Relaxed crystal structures

U2ZnGa3 (P63/mmc), relaxed in r2SCAN:
{"group": "P6_3/mmc", "cell": {"a": 5.67, "c": 8.215}, "sites": [["U", "4f", "1/3", "2/3", 0.0925], ["Zn", "2a", 0, 0, 0], ["Ga", "6h", 0.8262, 0.6524, 0.25]]}

U2Os3Ir (P63/mmc), relaxed in r2SCAN:
{"group": "P6_3/mmc", "cell": {"a": 5.307, "c": 8.755}, "sites": [["U", "4f", "1/3", "2/3", 0.073], ["Ir", "2a", 0, 0, 0], ["Os", "6h", 0.8295, 0.659, 0.25]]}

UIr2 (P63/mmc), relaxed in r2SCAN:
{"group": "P6_3/mmc", "cell": {"a": 5.35, "c": 8.658}, "sites": [["U", "4f", "1/3", "2/3", 0.0625], ["Ir", "2a", 0, 0, 0], ["Ir", "6h", 0.8323, 0.6646, 0.25]]}

U2ReIr3 (P63/mmc), relaxed in r2SCAN:
{"group": "P6_3/mmc", "cell": {"a": 5.505, "c": 8.205}, "sites": [["U", "4f", "1/3", "2/3", 0.0727], ["Re", "2a", 0, 0, 0], ["Ir", "6h", 0.8296, 0.6592, 0.25]]}

U2Os3Si (P63/mmc), relaxed in r2SCAN:
{"group": "P6_3/mmc", "cell": {"a": 5.564, "c": 7.574}, "sites": [["U", "4f", "1/3", "2/3", 0.075], ["Si", "2a", 0, 0, 0], ["Os", "6h", 0.8301, 0.6602, 0.25]]}

U2CoIr3 (P63/mmc), relaxed in r2SCAN:
{"group": "P6_3/mmc", "cell": {"a": 5.481, "c": 7.921}, "sites": [["U", "4f", "1/3", "2/3", 0.065], ["Co", "2a", 0, 0, 0], ["Ir", "6h", 0.8328, 0.6656, 0.25]]}

U2NiIr3 (P63/mmc), relaxed in r2SCAN:
{"group": "P6_3/mmc", "cell": {"a": 5.406, "c": 8.048}, "sites": [["U", "4f", "1/3", "2/3", 0.0639], ["Ni", "2a", 0, 0, 0], ["Ir", "6h", 0.8343, 0.6686, 0.25]]}

U2FeIr3 (P63/mmc), relaxed in r2SCAN:
{"group": "P6_3/mmc", "cell": {"a": 5.556, "c": 7.798}, "sites": [["U", "4f", "1/3", "2/3", 0.0705], ["Fe", "2a", 0, 0, 0], ["Ir", "6h", 0.8317, 0.6634, 0.25]]}

U2Re3Si (P63/mmc), relaxed in r2SCAN:
{"group": "P6_3/mmc", "cell": {"a": 5.449, "c": 8.118}, "sites": [["U", "4f", "1/3", "2/3", 0.085], ["Si", "2a", 0, 0, 0], ["Re", "6h", 0.8289, 0.6578, 0.25]]}

U2Ir3Si (P63/mmc), relaxed in r2SCAN:
{"group": "P6_3/mmc", "cell": {"a": 5.547, "c": 7.679}, "sites": [["U", "4f", "1/3", "2/3", 0.0777], ["Si", "2a", 0, 0, 0], ["Ir", "6h", 0.8317, 0.6634, 0.25]]}

U2OsGa3 (P63/mmc), relaxed in r2SCAN:
{"group": "P6_3/mmc", "cell": {"a": 5.423, "c": 8.787}, "sites": [["U", "4f", "1/3", "2/3", 0.047], ["Os", "2a", 0, 0, 0], ["Ga", "6h", 0.8364, 0.6728, 0.25]]}

U2Ir3Ga (Pbcm), relaxed in r2SCAN:
{"group": "Pbcm", "cell": {"a": 5.557, "b": 9.581, "c": 7.918}, "sites": [["U", "8e", 0.2382, 0.0862, 0.069], ["Ir", "4d", 0.0126, 0.8392, 0.25], ["Ir", "4d", 0.2524, 0.5778, 0.25], ["Ir", "4d", 0.4774, 0.3266, 0.25], ["Ga", "4c", 0.7412, 0.25, 0]]}

U2VIr3 (P63/mmc), relaxed in r2SCAN:
{"group": "P6_3/mmc", "cell": {"a": 5.591, "c": 7.774}, "sites": [["U", "4f", "1/3", "2/3", 0.074], ["V", "2a", 0, 0, 0], ["Ir", "6h", 0.8315, 0.663, 0.25]]}

U2IrZn3 (P63/mmc), relaxed in r2SCAN:
{"group": "P6_3/mmc", "cell": {"a": 5.207, "c": 9.105}, "sites": [["U", "4f", "1/3", "2/3", 0.0409], ["Ir", "2a", 0, 0, 0], ["Zn", "6h", 0.8359, 0.6718, 0.25]]}

U2Ir3Zn (P63/mmc), relaxed in r2SCAN:
{"group": "P6_3/mmc", "cell": {"a": 5.584, "c": 7.754}, "sites": [["U", "4f", "1/3", "2/3", 0.0753], ["Zn", "2a", 0, 0, 0], ["Ir", "6h", 0.829, 0.658, 0.25]]}

U2IrZn3 (R-3m), relaxed in r2SCAN:
{"group": "R-3m", "cell": {"a": 5.173, "c": 13.789}, "sites": [["U", "6c", 0, 0, 0.3643], ["Ir", "3a", 0, 0, 0], ["Zn", "9d", 0.5, 0, 0.5]]}

U2IrZn3 (Cmcm), relaxed in r2SCAN:
{"group": "Cmcm", "cell": {"a": 8.911, "b": 15.346, "c": 6.772}, "sites": [["U", "4c", 0, 0.0028, 0.25], ["U", "4c", 0, 0.4848, 0.25], ["U", "8g", 0.2151, 0.2587, 0.25], ["Ir", "8f", 0, 0.335, 0.5193], ["Zn", "8f", 0, 0.1669, 0.5456], ["Zn", "16h", 0.2475, 0.0831, 0.0246]]}
